Relaxed point defects in Cu2InAlS2Se2 (C2)

Each is one defect in a periodic cell, named by the atoms that it adds and removes. Nearby atoms may have rearranged, and its site needn't be the most stable one. Unless it was free, the lattice is the bulk crystal's, which may come from another functional.

In in place of one S atom (Al6Cu12In7S11Se12, charge +3), relaxed in r2SCAN:
48
Lattice="-7.8709 -5.5459 3.9159 -7.8709 5.5459 3.9159 -7.8642 0 -7.8174" pbc="T T T"
Se -11.784 1.497 -5.63
S -13.65 -1.479 -3.96
In -15.698 -0.122 -3.892
In -7.942 0.019 -3.862
In -14.305 3.65 -3.92
S -9.986 -1.398 -3.82
Cu -11.865 -0.102 -3.763
Se -15.705 -4.08 -2.091
Cu -13.692 -2.659 -1.995
Al -9.827 -2.739 -1.993
Se -11.882 1.551 -1.967
Se -15.761 1.731 -1.996
Cu -9.87 3.015 -2.009
Al -17.67 -2.682 -1.949
Cu -17.852 2.996 -1.876
Se -11.786 -4.116 -1.806
Se -7.905 1.553 -1.802
Al -13.8 2.19 -0.683
Cu -15.584 -0.011 -0.168
S -9.585 -1.528 -0.052
S -17.517 -1.385 -0.082
S -13.798 -1.435 -0.053
Cu -7.764 -0.126 -0.053
Cu -0.415 0.094 -0.068
S -5.942 -1.483 0.002
In -11.611 -0.168 -0.019
In -19.67 -0.078 0.011
In -3.991 0.061 0.004
S -9.906 4.114 0.042
S -13.667 4.286 0.05
Cu -11.71 5.455 0.062
Cu -5.873 2.627 1.457
Se -15.706 1.478 1.748
Se -11.774 -4.008 1.824
Se -7.889 1.475 1.845
Al -13.781 -2.698 1.858
Al -5.854 -2.71 1.933
Cu -13.711 2.875 1.868
Al -9.879 2.864 1.923
Se -7.836 -4.058 2.021
Cu -9.809 -2.603 1.965
Se -11.781 1.423 2.049
S -13.635 -1.41 3.748
Cu -11.755 -0.128 3.911
In -15.718 -0.043 3.863
S -9.822 4.061 3.9
S -9.918 -1.453 3.951
Se -11.797 1.437 5.732

In in place of one S atom (Al6Cu12In7S11Se12, charge -1), loosely relaxed in r2SCAN:
48
Lattice="-7.8709 -5.5459 3.9159 -7.8709 5.5459 3.9159 -7.8642 0 -7.8174" pbc="T T T"
Se -11.834 1.507 -5.652
In -14.367 4.002 -4.204
S -13.663 -1.444 -3.912
In -7.835 -0.086 -3.882
S -9.909 -1.465 -3.8
Cu -11.776 -0.157 -3.827
In -15.716 -0.016 -3.79
Se -15.712 -4.164 -2.118
Cu -13.703 -2.705 -1.999
Se -11.842 1.5 -2.042
Se -11.772 -4.152 -1.857
Al -9.846 -2.802 -1.928
Al -17.655 -2.737 -1.885
Al -13.854 2.874 -1.881
Cu -9.833 2.878 -1.916
Cu -17.658 2.952 -1.919
Se -7.846 1.455 -1.803
Se -15.798 1.395 -1.662
Cu -0.564 0.15 -0.168
S -17.476 -1.556 0.007
S -13.821 -1.511 -0.036
S -9.772 -1.499 -0.048
In -19.746 -0.33 -0.027
Cu -7.924 -0.208 -0.033
In -11.794 -0.04 -0.025
In -4.098 0.036 0.026
Cu -11.796 5.356 -0.03
S -6.05 -1.473 0.103
Cu -15.676 -0.215 0.09
S -13.664 4.046 0.113
S -9.909 4.061 0.082
Cu -5.976 2.63 1.435
Se -11.782 -4.092 1.801
Al -13.752 -2.744 1.846
Se -7.972 1.37 1.83
Se -15.729 1.401 1.901
Se -7.902 -3.901 2.019
Al -5.819 -2.714 2.007
Cu -9.91 -2.537 1.997
Al -9.9 2.828 1.985
Se -11.815 1.42 2.121
Cu -13.786 2.859 2.058
S -13.604 -1.437 3.692
S -9.954 4.095 3.894
S -9.908 -1.468 4.032
In -15.694 -0.096 4.032
Cu -11.748 -0.101 4.022
Se -11.741 1.536 5.793

In in place of one S atom (Al6Cu12In7S11Se12, charge -3), loosely relaxed in r2SCAN:
48
Lattice="-7.8709 -5.5459 3.9159 -7.8709 5.5459 3.9159 -7.8642 0 -7.8174" pbc="T T T"
In -13.976 3.395 -4.138
S -13.713 -1.41 -3.953
Cu -11.808 -0.081 -3.949
In -7.845 -0.044 -3.919
In -15.753 0.071 -3.888
Cu -15.309 -5.267 -3.843
S -9.915 -1.444 -3.827
Se -15.78 -3.905 -1.954
Cu -9.921 3.021 -1.966
Al -17.916 -2.741 -1.908
Al -9.873 -2.741 -1.942
Cu -13.729 -2.529 -1.935
Se -11.782 1.344 -1.948
Se -7.968 1.521 -1.856
Cu -17.474 2.948 -1.945
Se -11.825 -4.035 -1.783
Al -13.768 2.717 -1.685
Se -15.737 1.236 -1.576
In -3.639 -0.629 -0.401
Cu -8.057 -0.172 -0.155
S -18.104 -1.456 -0.053
In -20.418 0.222 -0.06
S -9.807 -1.557 -0.021
S -6.155 -1.371 0.047
Cu -11.801 5.428 0.047
S -14.023 -1.444 0.078
In -11.861 -0.142 0.123
S -9.919 4.102 0.105
Cu -16.115 -0.42 0.166
S -13.671 4.07 0.177
Cu -5.862 2.462 1.416
Se -8.107 1.348 1.697
Se -11.862 -4.016 1.843
Se -3.871 1.129 1.758
Se -15.807 1.402 1.835
Al -13.815 -2.744 1.916
Al -5.908 -2.581 1.883
Se -7.876 -3.959 2.055
Cu -9.923 -2.591 2.051
Se -11.799 1.487 2.12
Cu -13.823 2.834 2.116
Al -9.863 3.057 2.205
S -13.68 -1.444 3.77
S -9.948 -1.425 4.025
Cu -11.81 -0.09 3.963
In -15.738 -0.043 3.968
S -8.671 3.933 4.012
Se -11.745 1.708 5.685

In in place of one S atom (Al6Cu12In7S11Se12, charge +2, atomic moments summing to 0.7 μB), loosely relaxed in r2SCAN:
48
Lattice="-7.8709 -5.5459 3.9159 -7.8709 5.5459 3.9159 -7.8642 0 -7.8174" pbc="T T T"
Se -11.788 1.536 -5.628
S -13.653 -1.461 -3.963
In -14.33 3.761 -3.972
In -15.7 -0.09 -3.903
In -7.926 0.016 -3.878
S -9.973 -1.387 -3.822
Cu -11.859 -0.09 -3.786
Se -15.697 -4.094 -2.113
Cu -13.695 -2.655 -2.008
Al -9.831 -2.743 -1.996
Se -11.875 1.545 -1.962
Se -15.785 1.701 -1.972
Cu -9.847 3.007 -2.008
Al -17.641 -2.667 -1.93
Cu -17.854 3.024 -1.888
Se -11.769 -4.093 -1.826
Se -7.882 1.54 -1.811
Al -13.818 2.176 -0.714
Cu -15.531 0.008 -0.174
S -9.591 -1.537 -0.058
S -17.416 -1.393 -0.072
S -13.77 -1.438 -0.053
Cu -7.78 -0.15 -0.074
Cu -0.46 0.089 -0.084
S -5.953 -1.498 0.025
In -11.596 -0.158 -0.016
In -4.034 0.076 0.02
S -9.91 4.112 0.039
S -13.659 4.266 0.046
Cu -11.708 5.469 0.029
In -19.679 -0.209 0.059
Cu -5.917 2.605 1.453
Se -11.779 -4.012 1.824
Se -7.937 1.441 1.807
Se -15.704 1.479 1.768
Al -13.769 -2.687 1.861
Al -5.825 -2.737 1.95
Cu -13.71 2.875 1.877
Al -9.896 2.866 1.93
Se -7.839 -4.05 2.024
Cu -9.809 -2.601 1.976
Se -11.787 1.414 2.059
S -13.634 -1.409 3.757
In -15.719 -0.044 3.875
S -9.902 4.083 3.881
S -9.912 -1.45 3.961
Cu -11.752 -0.111 3.955
Se -11.775 1.429 5.795

In in place of one S atom (Al6Cu12In7S11Se12, charge -2, atomic moments summing to 0.6 μB), relaxed in r2SCAN:
48
Lattice="-7.8709 -5.5459 3.9159 -7.8709 5.5459 3.9159 -7.8642 0 -7.8174" pbc="T T T"
In -14.029 3.407 -4.09
S -13.707 -1.417 -3.958
Cu -15.283 -5.271 -3.898
Cu -11.812 -0.092 -3.939
In -15.765 0.017 -3.868
In -7.849 -0.047 -3.913
S -9.918 -1.441 -3.824
Se -15.742 -3.931 -1.977
Cu -9.911 3.027 -1.96
Al -17.869 -2.746 -1.918
Al -9.88 -2.735 -1.939
Cu -13.716 -2.532 -1.925
Se -11.755 1.324 -1.945
Cu -17.482 2.964 -1.934
Se -11.832 -4.053 -1.809
Se -7.966 1.521 -1.85
Al -13.784 2.567 -1.672
Se -15.785 1.21 -1.573
In -3.694 -0.587 -0.414
S -18.075 -1.466 -0.059
Cu -8.037 -0.122 -0.088
In -20.336 0.204 -0.112
S -9.795 -1.527 -0.018
S -6.168 -1.371 0.016
Cu -11.813 5.425 0.035
S -14.005 -1.439 0.091
In -11.848 -0.136 0.147
S -13.677 4.05 0.083
S -9.929 4.106 0.111
Cu -16.091 -0.428 0.202
Cu -5.877 2.412 1.405
Se -11.871 -4.013 1.822
Se -3.868 1.163 1.802
Se -15.805 1.42 1.832
Se -8.072 1.397 1.763
Al -13.82 -2.738 1.928
Al -5.908 -2.571 1.867
Se -7.876 -3.941 2.038
Cu -9.93 -2.592 2.033
Se -11.791 1.5 2.136
Cu -13.816 2.856 2.06
Al -9.885 3.095 2.218
S -13.694 -1.444 3.81
S -9.965 -1.439 4.013
Cu -11.821 -0.095 3.981
In -15.76 -0.027 3.954
S -8.713 3.971 4.022
Se -11.74 1.723 5.669

In in place of one Se atom (Al6Cu12In7S12Se11, charge +1), loosely relaxed in r2SCAN:
48
Lattice="-7.8709 -5.5459 3.9159 -7.8709 5.5459 3.9159 -7.8642 0 -7.8174" pbc="T T T"
Se -11.786 1.443 -5.788
S -13.67 -1.437 -3.935
S -9.878 -1.392 -3.851
Cu -11.786 -0.144 -3.928
In -7.85 0.032 -3.926
S -13.91 3.952 -3.888
Se -15.705 -4.072 -2.142
Se -11.796 1.477 -2.099
Al -17.712 -2.709 -1.959
Al -13.824 2.751 -1.98
Cu -14.148 -2.299 -1.874
Se -19.645 1.383 -1.871
Cu -17.749 2.904 -1.916
Cu -9.822 2.928 -1.948
Al -9.742 -2.39 -1.811
Se -15.796 1.434 -1.81
Se -7.823 1.499 -1.81
In -11.922 -3.82 -1.49
Cu -15.728 -0.212 -0.052
In -3.883 -0.066 -0.057
S -17.598 -1.511 -0.046
Cu -7.653 -0.069 0.025
S -13.776 4 -0.039
S -5.921 -1.506 0.075
S -13.786 -1.361 0.116
S -9.573 -1.25 0.122
In -11.686 0.084 0.053
S -9.912 4.07 0.072
In -19.744 -0.169 0.341
Cu -11.895 5.154 0.258
Se -11.756 -4.031 1.707
Se -15.882 1.468 1.793
Se -7.833 1.524 1.828
Cu -5.845 2.913 1.903
Al -5.832 -2.773 1.998
Al -13.755 -2.686 1.981
Cu -9.761 -2.593 1.98
Al -9.823 2.823 1.999
Cu -13.863 2.859 1.984
Se -7.849 -4.077 2.103
Se -11.817 1.503 2.191
S -13.657 -1.433 3.868
In -15.721 -0.005 3.908
In -7.899 -0.012 3.879
S -9.719 4.062 3.909
Cu -7.831 5.34 3.866
S -9.94 -1.454 3.962
Cu -11.788 -0.111 4.028

In in place of one Se atom (Al6Cu12In7S12Se11, charge +3), relaxed in r2SCAN:
48
Lattice="-7.8709 -5.5459 3.9159 -7.8709 5.5459 3.9159 -7.8642 0 -7.8174" pbc="T T T"
Se -11.809 1.467 -5.755
S -13.656 -1.446 -3.937
Cu -11.8 -0.126 -3.922
In -7.903 0.064 -3.916
S -13.884 4.064 -3.886
S -9.921 -1.421 -3.847
Se -15.748 -4.068 -2.139
Se -11.772 1.507 -2.119
Al -17.737 -2.685 -1.956
Al -13.776 2.795 -1.985
Al -9.515 -2.472 -1.92
Cu -14.11 -2.363 -1.912
Cu -17.704 2.914 -1.896
Cu -9.797 2.945 -1.944
Se -15.745 1.472 -1.803
Se -7.859 1.485 -1.777
In -12.024 -3.943 -1.329
Cu -15.679 -0.233 -0.09
S -13.766 4.093 -0.069
S -17.596 -1.466 -0.018
Cu -7.815 -0.143 0.034
In -3.91 -0.085 0.005
In -11.735 0.095 0.011
S -13.761 -1.453 0.088
S -5.979 -1.494 0.057
S -9.702 -1.414 0.051
In -19.69 -0.077 0.076
S -9.906 4.079 0.074
Cu -11.869 5.124 0.422
Se -11.752 -4.021 1.796
Se -15.721 1.418 1.78
Se -7.843 1.475 1.82
Cu -13.774 2.939 1.925
Al -13.772 -2.711 2.025
Al -5.892 -2.742 1.981
Cu -9.767 -2.59 2.027
Al -9.812 2.829 2.002
Cu -5.897 2.907 1.97
Se -7.871 -4.073 2.121
Se -11.804 1.498 2.161
S -13.662 -1.438 3.904
In -7.875 -0.012 3.918
S -9.726 4.064 3.92
Cu -7.862 5.345 3.879
S -9.938 -1.421 3.971
Cu -11.796 -0.114 3.973
In -15.715 -0.011 3.954
Se -11.78 1.46 5.821

In in place of one Se atom (Al6Cu12In7S12Se11, charge -1), relaxed in r2SCAN:
48
Lattice="-7.8709 -5.5459 3.9159 -7.8709 5.5459 3.9159 -7.8642 0 -7.8174" pbc="T T T"
Se -11.844 1.487 -5.734
In -7.732 0.063 -4.001
S -13.677 -1.431 -3.897
S -9.817 -1.323 -3.941
Cu -11.768 -0.153 -3.924
S -13.751 4.088 -3.814
Se -15.77 -4.044 -2.217
Se -11.792 1.456 -2.077
Al -17.74 -2.722 -1.988
Al -9.968 -2.57 -2.033
Al -13.799 2.786 -1.987
Cu -9.784 2.863 -1.957
Se -15.788 1.466 -1.86
Cu -17.788 2.916 -1.934
Cu -14.291 -2.191 -1.765
Se -19.651 1.362 -1.816
Se -7.771 1.451 -1.818
In -12.252 -3.709 -1.316
Cu -11.871 5.046 -0.308
S -17.467 -1.594 -0.074
S -9.631 -1.372 -0.012
Cu -7.722 -0.159 0.02
Cu -15.793 -0.057 -0.019
In -3.877 -0.027 -0.003
S -13.775 3.901 0.01
S -5.902 -1.51 0.139
In -11.68 0.027 0.064
S -9.874 4.046 0.054
S -13.862 -1.222 0.257
In -19.374 -0.052 0.636
Se -11.777 -4.132 1.735
Se -15.84 1.529 1.83
Se -7.836 1.5 1.816
Cu -9.841 -2.625 1.913
Al -5.816 -2.791 2.046
Al -13.707 -2.696 1.998
Al -9.807 2.835 1.995
Cu -5.909 2.991 2.012
Se -7.856 -4.074 2.08
Cu -13.806 2.845 2.07
Se -11.771 1.492 2.19
Cu -7.78 5.299 3.81
S -9.962 -1.468 3.919
S -13.659 -1.444 3.911
In -15.716 0.002 3.874
In -7.904 -0.045 3.878
S -9.697 4.078 3.896
Cu -11.792 -0.097 4.067

In in place of one Se atom (Al6Cu12In7S12Se11, charge -3), loosely relaxed in r2SCAN:
48
Lattice="-7.8709 -5.5459 3.9159 -7.8709 5.5459 3.9159 -7.8642 0 -7.8174" pbc="T T T"
Se -11.941 1.418 -5.591
In -7.698 0.06 -4.032
S -9.68 -1.452 -3.947
Cu -11.679 -0.329 -3.872
S -13.794 4.094 -3.832
S -13.138 -2.035 -3.487
Se -15.937 -4.078 -2.218
Se -15.71 1.281 -2.133
Se -11.783 1.421 -2.103
Al -13.839 2.715 -2.052
Al -17.876 -2.71 -1.962
Cu -17.623 2.821 -2.023
Cu -9.85 2.926 -1.987
Al -9.82 -2.588 -1.939
Se -7.836 1.474 -1.858
Cu -14.308 -2.466 -1.585
In -12.067 -3.793 -1.525
Cu -15.804 -0.066 -0.169
S -17.583 -1.516 -0.087
S -13.778 3.879 -0.06
S -10.048 4.212 -0.052
S -9.545 -1.333 0.048
In -11.685 -0.071 -0.007
S -5.936 -1.477 0.13
Cu -7.696 -0.03 0.105
In -3.929 -0.004 0.094
Cu -12.053 5.301 0.095
In -19.524 0.176 0.18
S -13.889 -1.276 0.263
Se -7.936 1.735 1.73
Se -15.747 1.484 1.78
Se -11.821 -4.11 1.87
Cu -9.838 -2.627 1.945
Al -9.892 2.943 1.86
Al -13.762 -2.699 2.023
Se -11.8 1.513 2.033
Cu -13.797 2.906 2.047
Cu -5.918 3.019 1.986
Se -7.837 -4.066 2.06
Al -5.834 -2.657 2.176
In -7.59 -0.471 3.391
Cu -11.819 -0.12 3.838
S -9.768 4.107 3.828
Cu -7.829 5.298 3.767
S -13.69 -1.424 3.89
In -15.764 -0.004 3.864
S -10.056 -1.52 3.963
Se -11.807 1.467 5.636

In in place of one Se atom (Al6Cu12In7S12Se11, charge +2, atomic moments summing to 0.7 μB), relaxed in r2SCAN:
48
Lattice="-7.8709 -5.5459 3.9159 -7.8709 5.5459 3.9159 -7.8642 0 -7.8174" pbc="T T T"
Se -11.797 1.456 -5.762
S -13.66 -1.451 -3.936
Cu -11.791 -0.142 -3.919
In -7.893 0.041 -3.91
S -13.912 4.001 -3.9
S -9.905 -1.422 -3.832
Se -15.732 -4.074 -2.13
Se -11.784 1.495 -2.11
Al -17.725 -2.692 -1.95
Se -19.645 1.422 -1.952
Al -13.801 2.773 -1.99
Cu -14.116 -2.35 -1.894
Cu -17.726 2.911 -1.898
Cu -9.816 2.947 -1.949
Al -9.657 -2.464 -1.841
Se -15.769 1.452 -1.801
Se -7.844 1.503 -1.798
In -11.943 -3.915 -1.436
Cu -15.697 -0.222 -0.058
S -13.778 4.05 -0.063
S -17.606 -1.474 -0.034
Cu -7.723 -0.088 0.031
In -3.891 -0.069 -0.021
In -11.704 0.091 0.029
S -5.947 -1.491 0.066
S -13.765 -1.41 0.091
S -9.621 -1.31 0.096
S -9.91 4.083 0.074
In -19.741 -0.111 0.182
Cu -11.891 5.127 0.367
Se -11.752 -4.028 1.756
Se -15.786 1.453 1.791
Se -7.841 1.496 1.833
Cu -13.802 2.918 1.945
Cu -5.879 2.903 1.93
Al -5.863 -2.757 1.984
Al -13.76 -2.696 1.994
Cu -9.765 -2.587 1.993
Al -9.821 2.831 2
Se -7.861 -4.074 2.112
Se -11.81 1.503 2.171
S -13.658 -1.438 3.882
In -15.714 -0.004 3.929
In -7.885 -0.02 3.909
S -9.724 4.062 3.917
Cu -7.854 5.349 3.878
S -9.937 -1.442 3.967
Cu -11.79 -0.118 3.987

In in place of one Se atom (Al6Cu12In7S12Se11, charge -2, atomic moments summing to 0.6 μB), loosely relaxed in r2SCAN:
48
Lattice="-7.8709 -5.5459 3.9159 -7.8709 5.5459 3.9159 -7.8642 0 -7.8174" pbc="T T T"
Se -11.904 1.397 -5.643
In -7.794 0.025 -3.97
S -9.735 -1.487 -3.907
Cu -11.697 -0.284 -3.869
S -13.865 4.029 -3.87
S -13.124 -2.028 -3.508
Se -15.884 -4.094 -2.165
Se -15.725 1.286 -2.103
Se -11.79 1.444 -2.106
Al -17.848 -2.713 -1.967
Al -13.857 2.713 -2.036
Cu -17.643 2.806 -2.014
Cu -9.849 2.937 -1.989
Al -9.747 -2.531 -1.852
Se -7.847 1.483 -1.84
In -11.994 -3.771 -1.638
Cu -14.315 -2.403 -1.628
Cu -15.785 -0.119 -0.18
S -17.619 -1.5 -0.083
S -13.756 3.967 -0.085
In -11.69 -0.009 0.012
In -3.939 -0.021 0.037
S -10.003 4.203 -0.042
S -5.947 -1.487 0.119
S -9.559 -1.302 0.085
Cu -7.684 -0.026 0.107
Cu -11.973 5.309 0.098
S -13.859 -1.302 0.236
In -19.675 0.031 0.161
Se -7.933 1.719 1.737
Se -11.819 -4.083 1.817
Se -15.764 1.477 1.763
Al -9.88 2.94 1.881
Cu -5.892 2.968 1.943
Al -13.771 -2.699 2.02
Cu -9.832 -2.627 1.964
Cu -13.823 2.928 2.003
Se -7.843 -4.066 2.068
Se -11.814 1.539 2.063
Al -5.835 -2.677 2.162
In -7.578 -0.444 3.411
Cu -11.799 -0.117 3.847
Cu -7.852 5.323 3.789
S -13.67 -1.427 3.881
In -15.73 0.003 3.869
S -9.773 4.102 3.852
S -10.032 -1.514 3.968
Se -11.805 1.428 5.687

In in place of one Cu atom (Al6Cu11In7S12Se12, charge +2), relaxed in r2SCAN:
48
Lattice="-7.8709 -5.5459 3.9159 -7.8709 5.5459 3.9159 -7.8642 0 -7.8174" pbc="T T T"
Se -11.81 1.484 -5.704
S -13.672 -1.47 -3.946
Cu -11.833 -0.142 -3.92
In -7.749 0.073 -3.903
S -9.903 -1.365 -3.75
S -13.868 4.085 -3.849
Se -15.733 -4.063 -2.115
Se -11.785 1.459 -2.083
Cu -9.823 2.914 -1.953
Al -17.704 -2.724 -1.941
Al -9.824 -2.749 -1.864
Cu -13.786 -2.604 -1.943
In -17.711 2.824 -1.946
Al -13.686 2.874 -1.939
Se -11.826 -4.044 -1.807
Se -15.581 1.339 -1.817
Se -7.866 1.483 -1.785
S -17.601 -1.481 -0.025
S -6.008 -1.461 0.043
S -9.743 -1.445 -0.013
Cu -7.868 -0.156 0.004
In -11.809 -0.036 0.014
In -4.053 0.075 -0.019
S -13.668 4.08 -0.018
S -9.931 4.099 0.025
Cu -11.805 5.385 -0.03
S -13.86 -1.462 0.058
Cu -15.738 -0.204 0.082
In -19.655 -0.104 0.121
Se -11.808 -4.063 1.781
Se -15.73 1.484 1.822
Se -7.853 1.507 1.804
Al -9.85 2.804 1.881
Al -13.771 -2.705 1.969
Al -5.987 -2.676 1.957
Cu -9.856 -2.619 1.959
Cu -13.774 2.927 1.966
Cu -5.887 2.945 1.96
Se -7.902 -4.079 2.073
Se -11.818 1.488 2.094
Cu -11.797 -0.216 3.798
In -7.884 -0.101 3.787
S -9.77 4.192 3.767
S -13.682 -1.463 3.88
In -15.733 -0.041 3.896
Cu -7.837 5.42 3.886
S -9.935 -1.479 3.964
Se -11.969 1.334 5.73

In in place of one Cu atom (Al6Cu11In7S12Se12, charge +1, atomic moments summing to 0.7 μB), loosely relaxed in r2SCAN:
48
Lattice="-7.8709 -5.5459 3.9159 -7.8709 5.5459 3.9159 -7.8642 0 -7.8174" pbc="T T T"
Se -11.799 1.444 -5.725
S -13.682 -1.488 -3.962
Cu -11.863 -0.138 -3.898
In -7.799 0.03 -3.857
Cu -15.667 5.408 -3.931
S -13.853 4.064 -3.839
S -9.929 -1.28 -3.482
Se -15.737 -4.105 -2.091
Se -11.794 1.48 -2.083
Cu -13.793 -2.619 -1.951
Cu -9.805 2.888 -2.037
Al -17.701 -2.744 -1.949
Al -13.738 2.836 -1.926
In -17.722 3.088 -1.943
Se -11.823 -4.052 -1.801
Al -9.817 -2.74 -1.758
Se -15.648 1.367 -1.806
Se -7.847 1.486 -1.769
S -17.612 -1.473 -0.063
In -4.002 0.026 -0.057
S -9.932 4.085 -0.092
S -5.992 -1.471 0.039
Cu -7.864 -0.17 0.02
In -11.81 -0.049 -0.002
S -13.687 4.071 -0.017
Cu -11.809 5.366 -0.038
S -13.872 -1.463 0.052
S -9.741 -1.457 0.105
Cu -15.749 -0.19 0.069
In -19.659 -0.07 0.077
Se -11.828 -4.068 1.77
Se -15.741 1.474 1.837
Se -7.854 1.496 1.801
Al -9.858 2.805 1.771
Al -5.94 -2.717 1.941
Al -13.768 -2.7 1.964
Cu -9.866 -2.666 2.03
Cu -13.777 2.911 1.965
Cu -5.876 2.924 1.964
Se -7.887 -4.072 2.081
Se -11.812 1.475 2.08
S -9.744 4.257 3.501
Cu -11.789 -0.209 3.815
In -7.878 -0.065 3.839
S -13.672 -1.471 3.88
In -15.731 -0.054 3.913
S -9.926 -1.474 3.982
Se -11.912 1.346 5.711

One Cu vacancy (Al16Cu31In16S32Se32, charge -1), relaxed in r2SCAN:
127
Lattice="-0.0088 0 15.6444 -7.8642 -11.0918 -7.8174 7.8642 -11.0918 7.8174" pbc="T T T"
S -5.809 -12.553 -3.959
Se -3.946 -9.627 -2.085
Cu -1.971 -8.18 -1.955
Cu -1.968 -19.249 -1.945
Cu -5.896 -13.72 -1.949
Se -3.929 -15.156 -1.811
S -1.856 -12.576 -0.11
S -2.046 -18.075 0.045
In -3.873 -11.177 -0.005
Cu -3.925 -5.722 0
In 0.005 -5.583 0.008
In -0.002 -16.593 0.061
S -5.982 -12.551 0.051
S -2.05 -7.017 0.05
Se -0.012 -20.704 1.815
Se -3.879 -15.098 1.815
Se -0.012 -9.657 1.829
Al -5.874 -13.841 1.948
Al -1.969 -19.32 1.954
Cu 1.957 -19.244 1.955
Al 1.925 -13.838 1.963
Al -1.971 -8.294 1.953
Cu 1.945 -8.193 1.957
Se -0.086 -15.073 2.101
Se -3.94 -9.646 2.083
Se -0.005 -4.07 2.095
Cu 0.007 -16.762 3.839
S -1.882 -18.078 3.861
In -3.922 -16.599 3.874
S -5.817 -12.566 3.861
S 2.054 -12.553 3.858
Cu -3.925 -11.282 3.923
Cu 3.93 -11.258 3.91
In -0.046 -11.174 3.934
S -1.879 -7.024 3.855
Cu 0 -5.723 3.907
In -3.926 -5.584 3.921
In 3.938 -5.571 3.925
In 0.008 -0.019 3.914
S 1.87 -18.083 3.959
S -2.066 -12.573 4.009
S 1.881 -7.01 3.95
Se -0.022 -15.167 5.725
Se -3.96 -9.615 5.728
Se 3.928 -9.616 5.727
Se -0.009 -4.084 5.728
Al 1.966 -19.351 5.861
Cu -1.973 -19.25 5.857
Al -1.98 -13.776 5.888
Al 5.892 -13.808 5.86
Cu -5.898 -13.723 5.872
Cu 1.95 -13.72 5.862
Al 1.957 -8.261 5.864
Cu -1.974 -8.181 5.868
Se -0.012 -20.7 6.005
Se -3.939 -15.169 6.022
Se 3.923 -15.164 6.004
Se -0.004 -9.617 6.001
S 2.054 -18.106 7.772
In 0.006 -16.661 7.82
S -1.879 -12.55 7.812
S 5.985 -12.553 7.767
Cu 0.003 -11.252 7.823
In -3.923 -11.111 7.828
In 3.935 -11.11 7.832
S 2.063 -7.002 7.764
Cu -3.94 -5.713 7.826
In 0.009 -5.576 7.839
Cu 0.009 -0.168 7.816
S -2.053 -18.099 7.87
S -5.988 -12.544 7.871
S 1.88 -12.547 7.865
S -2.057 -7.003 7.866
Cu 3.931 -5.676 7.877
Se -0.012 -20.719 9.639
Se -3.952 -15.179 9.638
Se 3.921 -15.172 9.638
Se -0.007 -9.614 9.645
Al -1.975 -19.356 9.775
Cu 1.973 -19.282 9.772
Al -5.906 -13.803 9.777
Al 1.957 -13.803 9.775
Cu -1.976 -13.74 9.778
Cu 5.893 -13.718 9.774
Al -1.974 -8.256 9.776
Cu 1.964 -8.154 9.78
Se -0.006 -15.169 9.921
Se -3.952 -9.602 9.916
Se 3.928 -9.602 9.917
Se -0.02 -4.063 9.918
S -1.885 -18.105 11.678
Cu 0.002 -16.818 11.732
S -2.061 -12.544 11.735
S 2.05 -12.549 11.679
Cu -3.939 -11.251 11.73
Cu 3.935 -11.254 11.727
In -0.009 -11.114 11.746
S -1.883 -7.007 11.685
Cu 0.004 -5.713 11.727
In -3.94 -5.573 11.733
In 0.01 -0.039 11.74
S 1.881 -18.107 11.769
S 5.813 -12.548 11.774
S 1.896 -6.984 11.779
Se -0.019 -15.181 13.538
Se 3.926 -9.622 13.552
Se -0.016 -4.079 13.554
Al 1.946 -19.338 13.698
Al -1.969 -13.777 13.66
Al 5.895 -13.809 13.682
Cu 1.945 -13.723 13.685
Al 1.967 -8.249 13.675
Se -0.02 -20.704 13.825
Se 3.921 -15.161 13.822
Se -0.001 -9.604 13.83
S 2.025 -18.076 15.594
S 5.987 -12.553 15.585
Cu -0.008 -11.283 15.624
S 2.045 -7.021 15.599
Cu 3.928 -5.726 15.637
Cu -0.005 -0.163 15.642
S 1.88 -12.561 15.689
In 3.924 -11.13 15.651
Se 3.918 -15.164 17.459
Cu 5.886 -13.712 17.596
Se 3.917 -9.616 17.738
S 5.802 -12.547 19.599
